Relaxed structures: Au on InAs(001)

The contact is strained to fit the semiconductor's face, in one or more orientations, and the learned potential PET-MAD chose the terminations. DFT then relaxed each cell, with the semiconductor's middle held.

A periodic cell with two interfaces (As32Au53In38), relaxed in r2SCAN:
123
Lattice="8.6379 0 0 0 8.6379 0 2.1733 -2.9426 39.8492" pbc="T T T"
In 2.159 2.16 0.763
In 6.478 2.16 0.763
In 2.159 6.478 0.763
In 6.478 6.478 0.763
As 2.159 0 2.291
As 6.478 0 2.291
As 2.159 4.319 2.291
As 6.478 4.319 2.291
In 4.319 0 3.817
In 8.638 0 3.817
In 4.319 4.319 3.817
In 8.638 4.319 3.817
As 4.319 2.16 5.344
As 8.638 2.16 5.344
As 4.319 6.478 5.344
As 8.638 6.478 5.344
In 2.16 2.189 6.869
In 6.478 2.19 6.87
In 2.16 6.469 6.87
In 6.478 6.47 6.87
As 2.162 0.012 8.351
As 6.475 0.013 8.352
As 2.163 4.331 8.438
As 6.475 4.332 8.439
In 4.318 0.03 9.866
In 8.638 0.014 9.856
In 4.319 4.343 9.992
In 8.639 4.334 9.978
As 4.321 2.138 11.501
As 8.641 2.13 11.465
As 8.635 6.539 11.472
As 4.311 6.567 11.488
In 2.131 1.661 12.989
In 6.513 1.721 13
In 2.127 6.984 13.006
In 6.498 6.954 12.999
In 4.335 4.362 14.138
Au 8.653 4.325 14.192
Au 2.141 0.017 15.173
Au 6.509 0.017 15.15
Au 2.171 2.916 15.387
Au 6.495 2.913 15.405
Au 2.16 5.755 15.407
Au 6.503 5.756 15.403
Au 4.327 1.442 16.627
Au 8.651 1.43 16.68
Au 4.33 7.218 16.652
Au 8.647 7.232 16.709
Au 4.326 4.335 17.017
Au 8.646 4.334 16.997
Au 2.192 0.008 18.062
Au 6.465 0.021 18.063
Au 2.169 2.855 18.266
Au 6.491 2.868 18.275
Au 2.166 5.787 18.294
Au 6.491 5.805 18.27
Au 4.325 -1.436 19.616
Au 8.656 -1.427 19.62
Au 4.332 1.44 19.596
Au 8.647 1.436 19.592
Au 4.323 4.33 19.814
Au 8.652 4.332 19.774
Au 2.175 -0.009 20.957
Au 6.486 0.004 20.964
Au 2.171 2.864 21.085
Au 6.487 2.877 21.1
Au 6.487 5.775 21.094
Au 2.17 5.76 21.151
Au 4.322 -1.461 22.515
Au 8.657 -1.461 22.504
Au 4.331 1.399 22.474
Au 8.648 1.403 22.46
Au 4.312 4.292 22.638
Au 8.662 4.292 22.601
Au 2.167 -0.042 23.829
Au 6.49 -0.042 23.841
Au 2.169 2.789 23.905
Au 6.494 2.8 23.917
Au 6.489 5.719 23.915
Au 2.169 5.709 24.073
Au 4.306 -1.521 25.425
Au 8.67 -1.529 25.417
Au 4.358 1.368 25.429
Au 8.619 1.366 25.432
Au 4.292 4.285 25.504
Au 8.683 4.272 25.467
Au 2.166 -0.162 26.668
Au 2.167 2.857 26.718
Au 6.492 -0.098 26.839
Au 6.488 2.848 26.845
In 6.503 5.704 26.779
In 4.212 -0.741 28.331
In 8.767 -0.738 28.34
In 4.236 3.436 28.367
In 8.736 3.437 28.364
As 4.307 5.677 29.843
As 8.675 5.677 29.845
As 4.336 1.339 29.994
As 8.645 1.344 29.998
In 2.172 5.679 31.422
In 6.491 5.684 31.376
In 2.172 1.357 31.498
In 6.491 1.36 31.504
As 2.173 -0.819 32.992
As 6.492 -0.826 32.981
As 2.174 3.541 32.988
As 6.492 3.555 32.976
In 4.333 -0.783 34.505
In 8.652 -0.783 34.505
In 4.333 3.536 34.505
In 8.652 3.536 34.505
As 4.333 1.376 36.032
As 8.652 1.376 36.032
As 4.333 5.695 36.032
As 8.652 5.695 36.032
In 2.173 1.376 37.559
In 6.492 1.376 37.559
In 2.173 5.695 37.559
In 6.492 5.695 37.559
As 2.173 -0.783 39.086
As 6.492 -0.783 39.086
As 2.173 3.536 39.086
As 6.492 3.536 39.086

A periodic cell with two interfaces (As16Au28In18), relaxed in r2SCAN:
62
Lattice="4.319 4.319 0 -4.319 4.319 0 0.0133 -4.2802 39.8721" pbc="T T T"
In -2.159 2.159 0.763
In 2.16 2.16 0.763
As -2.159 4.319 2.291
As 2.16 4.319 2.291
In 0 0 3.817
In 0 4.319 3.817
As 0 2.159 5.344
As 0 6.478 5.344
In -2.16 2.164 6.864
In 2.159 2.164 6.864
As -2.159 4.324 8.379
As 2.16 4.324 8.379
In 0.001 0.007 9.898
In 0 4.327 9.898
As 0.001 2.168 11.421
As 0 6.487 11.421
In -2.159 2.175 13.022
In 2.16 2.175 13.022
Au -2.156 4.336 14.81
Au 2.163 4.336 14.81
Au 0.003 2.18 14.97
Au 0.003 6.499 14.97
Au -2.155 2.178 16.848
Au 2.164 2.178 16.848
Au 0.005 0.021 16.861
Au 0.005 4.34 16.861
Au 0.006 2.181 18.759
Au -2.154 4.339 18.767
Au 2.165 4.339 18.767
Au 0.006 6.5 18.759
Au 0.007 0.022 20.69
Au -2.152 2.181 20.69
Au 2.167 2.181 20.69
Au 0.007 4.341 20.69
Au 0.009 -2.137 22.613
Au -2.151 0.022 22.621
Au 2.168 0.022 22.621
Au 0.009 2.182 22.613
Au 0.01 0.023 24.52
Au -2.149 2.183 24.534
Au 2.17 2.183 24.533
Au 0.01 4.342 24.521
Au -2.149 0.025 26.413
Au 2.17 0.025 26.413
Au 0.011 -2.134 26.573
Au 0.011 2.184 26.573
In -2.149 2.188 28.362
In 2.17 2.188 28.362
As -2.147 0.031 29.965
As 2.172 0.031 29.965
In 0.013 0.035 31.49
In 0.013 4.354 31.49
As 0.013 -2.124 33.012
As 0.013 2.195 33.012
In -2.146 2.198 34.528
In 2.173 2.198 34.528
As -2.146 0.039 36.055
As 2.173 0.039 36.055
In 0.013 0.039 37.582
In 0.013 4.358 37.582
As 0.013 -2.121 39.109
As 0.013 2.198 39.109

A periodic cell with two interfaces (As32Au65In36), relaxed in r2SCAN:
133
Lattice="8.6379 0 0 0 8.6379 0 3.5797 0.6018 41.5892" pbc="T T T"
In 2.159 2.16 0.763
In 6.478 2.16 0.763
In 2.159 6.478 0.763
In 6.478 6.478 0.763
As 2.159 4.319 2.291
As 6.478 4.319 2.291
As 2.159 8.638 2.291
As 6.478 8.638 2.291
In 4.319 4.319 3.817
In 8.638 4.319 3.817
In 4.319 8.638 3.817
In 8.638 8.638 3.817
As 4.319 2.159 5.344
As 8.638 2.159 5.344
As 4.319 6.478 5.344
As 8.638 6.478 5.344
In 2.157 2.201 6.866
In 6.477 2.196 6.889
In 2.158 6.474 6.869
In 6.477 6.478 6.891
As 2.151 8.663 8.338
As 2.125 4.339 8.425
As 6.48 8.662 8.39
As 6.459 4.339 8.472
In 4.293 8.676 9.879
In 8.661 8.666 9.891
In 4.267 4.365 9.992
In 8.629 4.351 10.018
As 8.672 2.14 11.492
As 4.185 2.171 11.541
As 4.18 6.576 11.525
As 8.666 6.564 11.496
In 6.465 1.763 12.915
In 6.453 6.92 12.922
In 2.07 1.724 13.223
In 2.071 6.922 13.233
Au 5.024 4.339 13.327
Au 6.372 8.674 15.021
Au 3.493 8.679 15.101
Au 9.279 8.673 15.127
Au 3.465 2.943 15.301
Au 6.429 2.953 15.346
Au 9.259 2.956 15.275
Au 6.416 5.742 15.342
Au 9.258 5.737 15.28
Au 3.469 5.758 15.305
Au 4.93 1.446 17.308
Au 7.817 1.44 17.304
Au 4.93 7.268 17.294
Au 7.818 7.268 17.289
Au 2.062 1.458 17.391
Au 4.922 4.359 17.448
Au 7.837 4.358 17.445
Au 2.063 7.251 17.384
Au 2.064 4.352 17.46
Au 6.374 8.668 19.423
Au 9.246 8.671 19.448
Au 3.508 2.902 19.514
Au 6.38 2.892 19.463
Au 9.255 2.9 19.501
Au 3.506 5.813 19.501
Au 6.382 5.817 19.467
Au 9.256 5.807 19.494
Au 3.51 8.673 19.468
Au 7.825 7.239 21.543
Au 2.072 1.46 21.589
Au 4.944 1.466 21.575
Au 7.822 1.465 21.556
Au 2.072 4.342 21.602
Au 4.952 4.34 21.585
Au 7.819 4.34 21.577
Au 2.071 7.237 21.571
Au 4.942 7.238 21.556
Au 6.384 5.768 23.64
Au 9.296 5.769 23.644
Au 6.383 8.66 23.633
Au 9.303 8.656 23.645
Au 3.513 2.897 23.718
Au 6.378 2.89 23.68
Au 9.304 2.889 23.674
Au 3.518 5.76 23.677
Au 3.516 8.663 23.691
Au 7.866 1.41 25.677
Au 7.873 4.324 25.689
Au 4.959 7.179 25.75
Au 7.858 7.189 25.666
Au 4.945 1.415 25.822
Au 10.777 1.428 25.845
Au 4.953 4.308 25.83
Au 10.756 7.177 25.754
Au 10.776 4.311 25.855
Au 6.465 2.792 27.766
Au 9.251 2.793 27.789
Au 6.467 5.763 27.818
Au 9.269 5.767 27.829
Au 6.485 8.606 27.853
Au 9.268 8.605 27.859
Au 3.562 5.72 28.03
Au 3.563 8.582 28.018
Au 3.556 2.829 28.12
Au 7.855 4.173 29.787
In 5.258 7.12 29.904
In 10.468 7.115 29.899
In 5.308 2.722 30.208
In 10.419 2.747 30.204
As 5.711 0.524 31.626
As 10.111 0.533 31.626
As 5.755 5.012 31.579
As 10.134 5.021 31.613
In 7.91 0.59 33.124
In 3.591 0.554 33.209
In 3.612 4.907 33.224
In 7.933 4.946 33.155
As 3.587 2.732 34.721
As 7.902 2.76 34.675
As 7.902 7.095 34.711
As 3.588 7.061 34.754
In 5.739 2.761 36.245
In 10.058 2.761 36.245
In 5.739 7.08 36.245
In 10.058 7.08 36.245
As 5.739 0.602 37.772
As 10.058 0.602 37.772
As 5.739 4.921 37.772
As 10.058 4.921 37.772
In 3.58 0.602 39.299
In 7.899 0.602 39.299
In 3.58 4.921 39.299
In 7.899 4.921 39.299
As 3.58 2.761 40.826
As 7.899 2.761 40.826
As 3.58 7.08 40.826
As 7.899 7.08 40.826

A periodic cell with two interfaces (As32Au54In36), relaxed in r2SCAN:
122
Lattice="4.319 4.319 0 -8.6379 8.6379 0 -1.4294 1.4739 39.6242" pbc="T T T"
In -2.16 2.159 0.763
In -6.478 6.478 0.763
In -2.159 6.478 0.763
In -6.478 10.797 0.763
As -2.159 4.319 2.291
As 2.159 4.319 2.291
As -6.478 8.638 2.291
As -2.16 8.638 2.291
In 0 4.319 3.817
In -4.319 8.638 3.817
In 0 8.638 3.817
In -4.319 12.957 3.817
As 0 2.16 5.344
As -4.319 6.478 5.344
As 0 6.478 5.344
As -4.319 10.797 5.344
In -2.162 2.188 6.867
In -2.16 6.492 6.87
In -6.476 10.779 6.867
In -2.159 10.801 6.869
As -2.229 4.344 8.395
As 2.161 4.324 8.354
As -6.411 8.627 8.4
As -2.164 8.65 8.394
In -0.024 4.386 9.829
In -4.295 12.906 9.836
In -4.376 4.412 9.989
In -4.266 8.571 9.999
As -0.002 2.169 11.273
As -0.05 6.496 11.415
As -4.275 10.808 11.442
As -4.324 6.49 11.641
In -2.118 2.305 12.809
In -6.537 10.696 12.826
In -2.037 6.313 13.219
In -6.598 6.669 13.235
Au -1.489 3.989 14.734
Au -2.154 8.652 14.756
Au -7.163 9.02 14.76
Au 0.735 5.757 14.915
Au -4.318 6.51 14.944
Au -5.074 11.576 14.931
Au -1.046 1.195 16.07
Au 1.026 3.169 16.07
Au -1.78 6.27 16.317
Au 0.344 8.3 16.255
Au -4.683 9.023 16.261
Au -2.557 11.051 16.305
Au -1.412 3.629 17.625
Au 0.734 5.771 17.718
Au -7.235 9.357 17.655
Au -5.053 11.54 17.744
Au -4.33 6.508 17.768
Au -2.171 8.663 17.8
Au 1.094 3.245 19.055
Au -3.941 3.99 19.135
Au 3.226 5.422 19.064
Au -1.811 6.137 19.169
Au -4.719 9.028 19.167
Au -2.529 11.187 19.185
Au -1.424 3.601 20.502
Au 0.728 5.774 20.542
Au -7.219 9.39 20.543
Au -4.339 6.522 20.602
Au -2.192 8.69 20.645
Au -5.04 11.53 20.6
Au 1.077 3.265 21.955
Au 3.237 5.395 21.975
Au -1.803 6.175 22.011
Au 0.345 8.304 21.979
Au -4.687 9.021 22.08
Au -2.546 11.207 22.089
Au -1.443 3.626 23.345
Au 0.719 5.786 23.374
Au -4.339 6.53 23.427
Au -7.207 9.38 23.397
Au -2.157 8.706 23.525
Au -5.067 11.52 23.489
Au 0.952 3.242 24.83
Au -3.829 4.018 24.833
Au -1.084 1.118 24.883
Au -1.808 6.145 24.89
Au -4.595 9.072 25.068
Au -2.621 11.142 25.085
Au 0.722 5.793 26.198
Au -4.349 6.54 26.23
Au -7.168 9.37 26.21
Au -1.441 3.646 26.389
Au -1.786 8.627 26.418
Au -5.404 11.598 26.388
In 0.888 3.519 27.92
In 0.545 8.065 27.93
In -3.468 7.983 28.341
In -3.709 12.209 28.312
As 0.73 5.786 29.518
As -3.579 5.733 29.734
As -7.913 10.151 29.704
As -3.591 10.108 29.868
In -1.348 5.732 31.168
In 2.813 5.84 31.157
In -5.693 5.755 31.312
In -5.81 10.145 31.304
As -1.426 3.625 32.761
As -1.422 7.88 32.759
As -5.749 7.953 32.772
As -5.757 12.336 32.757
In -3.589 3.633 34.28
In 0.73 3.633 34.28
In -7.908 7.952 34.28
In -3.589 7.952 34.28
As -3.589 5.793 35.807
As 0.73 5.793 35.807
As -7.908 10.112 35.807
As -3.589 10.112 35.807
In -1.429 1.474 37.334
In -5.748 5.793 37.334
In -1.429 5.793 37.334
In -5.748 10.112 37.334
As -1.429 3.633 38.861
As -5.748 7.952 38.861
As -1.429 7.952 38.861
As -5.748 12.271 38.861
